Relaxed surfaces of HfSc8B12N2F (P-3m1)

Miller indices refer to the conventional cell with roughly a = 3.1 Å, c = 28.9 Å. A slab's termination, or an adsorbate's site, needn't be the most stable one. Unless it was free, the lattice is the bulk crystal's, which may come from another functional.

A (0001) slab (12 B, 1 F, 1 Hf, 2 N and 8 Sc atoms), relaxed in PBEsol with the first 15 atoms held:
24
Lattice="3.1411 0 0 -1.5705 2.7203 0 0 0 42.2618" pbc="T T F"
B 1.571 0.907 13.225
B 0 1.814 13.254
Sc 0 0 14.981
B 1.571 0.907 16.716
B 0 1.814 16.714
Sc 0 0 18.457
B 1.571 0.907 20.198
B 0 1.814 20.199
Hf 0 0 21.921
B 1.571 0.907 23.643
B 0 1.814 23.644
Sc 0 0 25.385
B 1.571 0.907 27.128
B 0 1.814 27.126
Sc 0 0 28.861
F 0 0 7.809
Sc 1.571 0.907 8.993
N 0 1.814 10.123
Sc 0 0 11.498
B 1.571 0.907 30.59
B 0 1.814 30.612
Sc 0 0 32.35
N 1.571 0.907 33.702
Sc 0 1.814 34.829

A (10-10) slab (48 B, 4 F, 4 Hf, 8 N and 32 Sc atoms), relaxed in PBEsol with the first 32 atoms held:
96
Lattice="3.1411 0 0 0 28.8419 0 0 0 24.9743" pbc="T T F"
B 1.571 1.722 11.127
B 1.571 5.207 11.127
B 1.571 8.667 11.127
N 1.571 11.804 11.127
Sc 1.571 16.001 11.127
B 1.571 20.146 11.127
B 1.571 23.637 11.127
B 1.571 27.119 11.127
Hf 0 0 12.034
Sc 0 3.464 12.034
Sc 0 6.94 12.034
Sc 0 10.416 12.034
F 0 14.421 12.034
Sc 0 18.426 12.034
Sc 0 21.902 12.034
Sc 0 25.377 12.034
B 1.571 1.723 12.941
B 1.571 5.205 12.941
B 1.571 8.696 12.941
Sc 1.571 12.841 12.941
N 1.571 17.038 12.941
B 1.571 20.175 12.941
B 1.571 23.635 12.941
B 1.571 27.12 12.941
B 0 1.722 13.847
B 0 5.207 13.847
B 0 8.667 13.847
N 0 11.804 13.847
Sc 0 16.001 13.847
B 0 20.146 13.847
B 0 23.637 13.847
B 0 27.119 13.847
Sc 1.571 12.528 7.241
N 1.571 16.932 7.715
B 1.571 1.724 7.84
B 1.571 8.728 7.839
B 1.571 27.114 7.837
B 1.571 5.201 7.861
B 1.571 20.149 7.869
B 1.571 23.63 7.852
Sc 0 15.877 8.068
B 0 8.712 8.345
B 0 1.705 8.363
B 0 5.215 8.362
N 0 11.895 8.363
B 0 20.144 8.367
B 0 23.619 8.361
B 0 27.135 8.362
Sc 1.571 18.236 9.25
Sc 1.571 3.459 9.374
Sc 1.571 6.966 9.367
Sc 1.571 10.478 9.35
Sc 1.571 21.896 9.393
Sc 1.571 25.381 9.369
Hf 1.571 28.839 9.363
F 1.571 14.37 9.679
B 0 1.73 10.236
B 0 5.216 10.236
B 0 8.725 10.232
Sc 0 12.862 10.181
N 0 16.979 10.221
B 0 20.151 10.228
B 0 23.628 10.237
B 0 27.107 10.236
F 1.571 14.433 14.599
Hf 1.571 0 14.739
Sc 1.571 6.911 14.739
Sc 1.571 10.379 14.739
Sc 1.571 21.924 14.739
Sc 1.571 3.44 14.752
Sc 1.571 18.431 14.785
Sc 1.571 25.401 14.754
B 0 5.183 15.649
B 0 8.652 15.643
B 0 20.23 15.639
B 0 23.658 15.646
B 0 1.711 15.657
N 0 17.09 15.724
B 0 27.129 15.658
Sc 0 12.738 15.835
B 1.571 1.705 16.541
B 1.571 5.174 16.514
B 1.571 8.584 16.508
B 1.571 20.211 16.503
B 1.571 23.658 16.513
B 1.571 27.134 16.541
N 1.571 11.628 16.647
Sc 1.571 16.054 16.709
F 0 14.544 16.98
Hf 0 -0.001 17.364
Sc 0 3.454 17.385
Sc 0 6.884 17.376
Sc 0 10.27 17.362
Sc 0 18.597 17.431
Sc 0 21.957 17.374
Sc 0 25.386 17.383
